Relaxed structures: P-4m2 CdZnTe2(001) [zincblende (100)] on Fd-3m ZnRh2O4(100)

2 cells of CdZnTe2(001) on 1 of ZnRh2O4(100), with [110] along [011]; the film is strained by −4.0% and −4.0% in the plane and +4.7% along its normal. The learned potential PET-MAD placed the film on the substrate, for up to three pairs of terminations. DFT then relaxed up to 6 Å on each side of the interface, with the rest of the substrate held and the rest of the film rigid, and the same atoms of each slab alone.

The interface (8 Cd, 44 O, 22 Rh, 16 Te and 19 Zn atoms), relaxed in r2SCAN+rVV10:
109
Lattice="6.0143 0 0 0 6.0143 0 0 0 61.44" pbc="T T F"
O 1.665 3.435 6.549
Rh 0.313 4.628 6.894
O 4.829 5.679 7.002
Zn 2.681 2.93 7.999
O 6.008 1.282 8.923
O 0.009 4.556 8.887
Rh 1.445 5.937 8.919
Rh 4.527 5.96 8.873
O 2.981 1.316 8.961
O 2.994 4.582 9.021
Zn 5.99 2.848 10.006
O 1.644 0.003 10.976
O 4.38 0.005 10.971
Rh 3.003 1.497 11.032
Rh 3.007 4.51 11.043
O 1.618 3.003 11.123
O 4.376 3.005 11.126
Zn 6.002 0 12.093
O 3.007 1.62 13.08
O 3.007 4.395 13.08
O 0 1.62 13.244
Rh 1.504 3.007 13.162
Rh 4.511 3.007 13.162
O 0 4.395 13.244
Zn 3.007 0 14.225
O 1.388 3.007 15.206
O 4.627 3.007 15.206
Rh 0 1.504 15.289
Rh 0 4.511 15.289
O 1.388 0 15.37
O 4.627 0 15.37
Zn 3.007 3.007 16.352
O 0 1.388 17.333
O 0 4.627 17.333
Rh 1.504 0 17.415
Rh 4.511 0 17.415
O 3.007 1.388 17.497
O 3.007 4.627 17.497
Zn 0 3.007 18.478
O 1.62 0 19.459
O 4.395 0 19.459
Rh 3.007 1.504 19.541
Rh 3.007 4.511 19.541
O 1.62 3.007 19.623
O 4.395 3.007 19.623
Zn 0 0 20.604
O 3.007 1.62 21.586
O 3.007 4.395 21.586
O 0 1.62 21.75
Rh 1.504 3.007 21.668
Rh 4.511 3.007 21.668
O 0 4.395 21.75
Zn 3.007 0 22.731
O 1.388 3.007 23.712
O 4.627 3.007 23.712
Rh 0 1.504 23.794
Rh 0 4.511 23.794
O 1.388 0 23.876
O 4.627 0 23.876
Zn 3.006 3.007 24.869
O 0.001 1.372 25.826
O 0.002 4.639 25.83
Rh 1.512 6.013 25.922
Rh 4.51 6.013 25.921
O 3.019 1.372 25.979
O 3.006 4.627 26.042
Zn 0 3.01 26.93
O 1.637 0.027 27.957
O 4.397 0.039 27.956
Rh 2.993 1.562 28.03
O 1.629 3.037 28.009
O 4.389 3.019 28.061
Rh 3.042 4.526 28.125
Zn 0.011 5.861 29.012
O 2.862 1.851 30.007
Zn 1.338 3.049 30.016
Rh 4.295 3.246 30.246
O 5.995 4.343 30.161
Te 3.086 5.316 31.034
Te 5.759 1.254 31.279
Cd 3.952 3.043 32.896
Cd 1.224 5.665 33.135
Te 2.659 1.427 34.787
Te 5.581 4.32 34.837
Zn 1.171 2.927 36.346
Zn 4.178 5.934 36.346
Te 5.682 1.423 37.878
Te 2.674 4.43 37.878
Cd 4.178 2.927 39.687
Cd 1.171 5.934 39.687
Te 2.674 1.423 41.496
Te 5.682 4.43 41.496
Zn 1.171 2.927 43.028
Zn 4.178 5.934 43.028
Te 5.682 1.423 44.56
Te 2.674 4.43 44.56
Cd 4.178 2.927 46.369
Cd 1.171 5.934 46.369
Te 2.674 1.423 48.178
Te 5.682 4.43 48.178
Zn 1.171 2.927 49.709
Zn 4.178 5.934 49.709
Te 5.678 1.414 51.23
Te 2.683 4.436 51.23
Cd 4.188 2.931 53.053
Cd 1.176 5.933 53.056
Te 2.457 1.648 54.903
Te 5.897 4.219 54.913
Zn 4.176 5.941 54.924

The strained slab of P-4m2 CdZnTe2(001) [zincblende (100)] alone (8 Cd, 16 Te and 8 Zn atoms), relaxed in r2SCAN+rVV10:
32
Lattice="6.0143 0 0 0 6.0143 0 0 0 38.4" pbc="T T F"
Te 5.495 1.2 7.326
Zn 1.2 2.924 7.29
Te 2.923 4.644 7.327
Cd 4.207 2.92 9.176
Cd 1.2 5.928 9.177
Te 2.699 1.423 10.989
Te 5.72 4.414 10.989
Zn 1.204 2.92 12.52
Zn 4.211 5.927 12.52
Te 5.715 1.416 14.052
Te 2.707 4.423 14.052
Cd 4.211 2.92 15.861
Cd 1.204 5.927 15.861
Te 2.707 1.416 17.67
Te 5.715 4.423 17.67
Zn 1.204 2.92 19.202
Zn 4.211 5.927 19.202
Te 5.715 1.416 20.734
Te 2.707 4.423 20.734
Cd 4.211 2.92 22.543
Cd 1.204 5.927 22.543
Te 2.707 1.416 24.352
Te 5.715 4.423 24.352
Zn 1.204 2.92 25.883
Zn 4.211 5.927 25.883
Te 5.71 1.407 27.404
Te 2.716 4.429 27.404
Cd 4.221 2.924 29.227
Cd 1.209 5.926 29.23
Te 2.49 1.641 31.077
Te 5.93 4.212 31.087
Zn 4.209 5.934 31.098
